Relaxed surfaces of BiSc3S6 (C2/c)

Miller indices refer to the conventional cell with roughly a = 7.5 Å, b = 22.4 Å, c = 6.5 Å, beta = 125.3°. A slab's termination, or an adsorbate's site, needn't be the most stable one. Unless it was free, the lattice is the bulk crystal's, which may come from another functional.

A (001) slab (4 Bi, 24 S and 12 Sc atoms), relaxed in r2SCAN+rVV10:
40
Lattice="7.7318 0 0 -3.8659 11.1364 0 0 0 23.1175" pbc="T T F"
S -3.157 10.101 7.136
S 0.845 2.797 7.384
S 4.98 6.488 7.355
S 1.035 6.489 7.626
S 1.304 10.165 7.627
Sc 6.855 0.933 7.731
S 5.157 2.824 7.688
Sc -0.882 4.658 7.746
Sc 3.027 8.25 7.712
Bi -1.105 8.448 7.658
Bi 1.23 2.742 9.994
S 2.962 8.31 10.148
S 6.826 0.922 10.193
Sc 5.051 2.82 10.172
S -0.73 4.666 10.204
Sc 1.206 6.481 10.203
Sc 1.184 10.181 10.188
S 3.337 0.95 10.341
S 3.154 4.663 10.325
S -0.626 8.335 10.286
S 5.047 2.801 12.832
S 1.267 6.473 12.792
S 1.085 10.187 12.777
Sc 3.237 0.956 12.93
Sc 3.215 4.655 12.915
S 5.151 6.471 12.914
Sc -0.629 8.316 12.945
S -2.404 10.215 12.925
S 1.46 2.826 12.969
Bi 3.191 8.394 13.124
Sc 1.394 2.886 15.405
Sc 5.303 6.479 15.371
S -0.736 8.313 15.43
Sc -2.434 10.203 15.386
S 3.117 0.972 15.491
Bi 5.526 2.688 15.459
S 3.386 4.648 15.491
S 3.576 8.34 15.734
S -0.559 4.648 15.762
S -0.154 1.036 15.981

A (001) slab (6 Bi, 36 S and 18 Sc atoms), relaxed in r2SCAN+rVV10 with the first 20 atoms held:
60
Lattice="7.7318 0 0 -3.8659 11.1364 0 0 0 28.4585" pbc="T T F"
S 5.023 2.821 12.791
S 1.305 6.476 12.806
S 1.112 10.185 12.795
Sc 3.247 0.942 12.894
Sc 3.247 4.662 12.894
Sc -0.619 8.312 12.894
Bi 3.247 8.388 12.894
S 1.47 2.821 12.997
S 5.188 6.476 12.982
S -2.35 10.185 12.993
S 3.184 0.952 15.466
S 3.377 4.661 15.477
S -0.637 8.316 15.462
Bi 5.319 2.748 15.564
Sc 1.453 2.825 15.564
Sc 5.319 6.474 15.564
Sc -2.413 10.194 15.564
S -0.278 0.952 15.663
S -0.472 4.661 15.652
S 3.542 8.316 15.667
S -3.146 10.092 7.122
S 4.992 6.489 7.349
S 0.86 2.791 7.427
S 1.046 6.492 7.626
Bi -1.09 8.446 7.644
S 1.327 10.154 7.634
Sc 6.87 0.943 7.745
S 5.168 2.818 7.686
Sc 3.045 8.242 7.688
Sc -0.869 4.635 7.751
Bi 1.218 2.748 10.07
S 2.979 8.309 10.141
S 6.82 0.916 10.207
Sc 5.034 2.815 10.191
S -0.739 4.676 10.211
Sc 1.201 6.452 10.206
Sc 1.176 10.2 10.197
S 3.322 0.933 10.303
S 3.144 4.675 10.295
S -0.612 8.329 10.276
S 1.445 2.807 18.183
S 1.572 6.46 18.248
S 5.421 6.462 18.163
S -2.488 10.204 18.156
Sc 7.39 0.936 18.262
S 5.587 2.827 18.318
Sc -0.367 4.685 18.253
Sc 3.531 8.321 18.268
S 1.745 10.22 18.252
Bi -0.384 8.389 18.389
Sc 1.703 6.501 20.708
Sc 1.695 10.194 20.713
S 7.239 0.983 20.824
Bi 1.923 2.69 20.815
Sc 5.52 2.895 20.77
S -0.213 4.645 20.832
S 3.398 8.319 20.772
S -0.026 8.345 21.032
S 3.573 4.648 21.11
S 3.979 1.044 21.336
